Relaxed crystal structures

BaGe2 (I41/amd), relaxed in PBE:
{"group": "I4_1/amd", "origin": 1, "cell": {"a": 4.815, "c": 14.865}, "sites": [["Ba", "4a", 0, 0, 0], ["Ge", "8e", 0, 0, 0.4165]]}

Ba3Ge4 (Immm), relaxed in r2SCAN:
{"group": "Immm", "cell": {"a": 4.304, "b": 5.075, "c": 19.682}, "sites": [["Ba", "2a", 0, 0, 0], ["Ba", "4j", 0.5, 0, 0.1816], ["Ge", "4i", 0, 0, 0.4341], ["Ge", "4j", 0.5, 0, 0.3621]]}

Ba2PtGe3 (Imm2), relaxed in r2SCAN:
{"group": "Imm2", "cell": {"a": 4.719, "b": 4.439, "c": 15.303}, "sites": [["Ba", "2a", 0, 0, 0], ["Ba", "2b", 0, 0.5, 0.2547], ["Pt", "2a", 0, 0, 0.4143], ["Ge", "2a", 0, 0, 0.5773], ["Ge", "2b", 0, 0.5, 0.669], ["Ge", "2b", 0, 0.5, 0.8387]]}

Ba3Ge4 (C2/m), relaxed in r2SCAN:
{"group": "I2/m", "cell": {"a": 5.164, "b": 4.238, "c": 19.694, "beta": 89.85}, "sites": [["Ba", "2a", 0, 0, 0], ["Ba", "4i", 0.4955, 0, 0.6828], ["Ge", "4i", 0.0661, 0, 0.4361], ["Ge", "4i", 0.4637, 0, 0.8651]]}
